Relaxed crystal structures

SrPbU2O8 (R-3m), relaxed in r2SCAN+rVV10:
{"group": "R-3m", "cell": {"a": 3.906, "c": 37.475}, "sites": [["Sr", "3a", 0, 0, 0], ["Pb", "3b", 0, 0, 0.5], ["U", "6c", 0, 0, 0.251], ["O", "6c", 0, 0, 0.0691], ["O", "6c", 0, 0, 0.1981], ["O", "6c", 0, 0, 0.3036], ["O", "6c", 0, 0, 0.4289]]}

UO2F (P21/m), relaxed in r2SCAN+rVV10:
{"group": "P2_1/m", "cell": {"a": 4.11, "b": 4.123, "c": 6.743, "beta": 93.8}, "sites": [["U", "2e", 0.0073, 0.25, 0.2238], ["O", "2e", 0.5087, 0.25, 0.215], ["O", "2e", 0.9564, 0.25, 0.8965], ["F", "2e", 0.1446, 0.25, 0.5539]]}

UO2Cl (P21/m), relaxed in r2SCAN+rVV10:
{"group": "P2_1/m", "cell": {"a": 4.11, "b": 4.197, "c": 7.627, "beta": 89.67}, "sites": [["U", "2e", -0.0201, 0.25, 0.1947], ["O", "2e", 0.4841, 0.25, 0.1743], ["O", "2e", 0.9767, 0.25, 0.9091], ["Cl", "2e", 0.2384, 0.25, 0.5678]]}

UZrO4Cl2 (Amm2), relaxed in r2SCAN+rVV10:
{"group": "Amm2", "cell": {"a": 3.926, "b": 4.025, "c": 18.117}, "sites": [["U", "2a", 0, 0, 0.0902], ["O", "2a", 0, 0, 0.5998], ["O", "2a", 0, 0, 0.978], ["Zr", "2b", 0.5, 0, 0.9242], ["O", "2b", 0.5, 0, 0.432], ["O", "2b", 0.5, 0, 0.0509], ["Cl", "2b", 0.5, 0, 0.2028], ["Cl", "2a", 0, 0, 0.8235]]}

UZrO4Cl2 (Pm), no spin, relaxed in r2SCAN+rVV10:
{"group": "Pm", "cell": {"a": 4.029, "b": 3.899, "c": 9.273, "beta": 103.09}, "sites": [["U", "1a", 0.0902, 0, 0.1804], ["O", "1a", 0.6022, 0, 0.204], ["O", "1a", 0.9102, 0, 0.9575], ["Zr", "1b", 0.8937, 0.5, 0.8475], ["O", "1b", 0.3966, 0.5, 0.8555], ["O", "1b", 0.1072, 0.5, 0.0995], ["Cl", "1b", 0.1686, 0.5, 0.4035], ["Cl", "1a", 0.7959, 0, 0.6455]]}

U2O3Cl4 (C2/m), relaxed in r2SCAN+rVV10:
{"group": "C2/m", "cell": {"a": 12.264, "b": 3.653, "c": 7.807, "beta": 98.32}, "sites": [["U", "4i", 0.1578, 0, 0.1306], ["O", "4i", 0.3282, 0, 0.0079], ["O", "2a", 0, 0, 0], ["Cl", "4i", 0.3084, 0.5, 0.3248], ["Cl", "4i", 0.0527, 0.5, 0.3095]]}

U2O3Cl4 (C2/m), relaxed in r2SCAN+rVV10:
{"group": "C2/m", "cell": {"a": 8.187, "b": 12.26, "c": 4.088, "beta": 95.79}, "sites": [["U", "4g", 0, 0.1684, 0], ["O", "4h", 0, 0.1664, 0.5], ["O", "2a", 0, 0, 0], ["Cl", "8j", 0.3227, 0.1342, 0.1082]]}

UO2Cl (Cmmm), relaxed in r2SCAN+rVV10:
{"group": "Cmmm", "cell": {"a": 6.594, "b": 13.659, "c": 4.119}, "sites": [["U", "4i", 0, 0.1572, 0], ["O", "4j", 0, 0.152, 0.5], ["O", "4e", 0.25, 0.25, 0], ["Cl", "4g", 0.2582, 0, 0]]}

UO2Cl (Pmma), relaxed in r2SCAN+rVV10:
{"group": "Pmma", "cell": {"a": 3.946, "b": 4.112, "c": 10.194}, "sites": [["U", "2e", 0.25, 0, 0.1573], ["O", "2f", 0.25, 0.5, 0.1575], ["O", "2e", 0.25, 0, 0.9296], ["Cl", "2e", 0.25, 0, 0.6473]]}
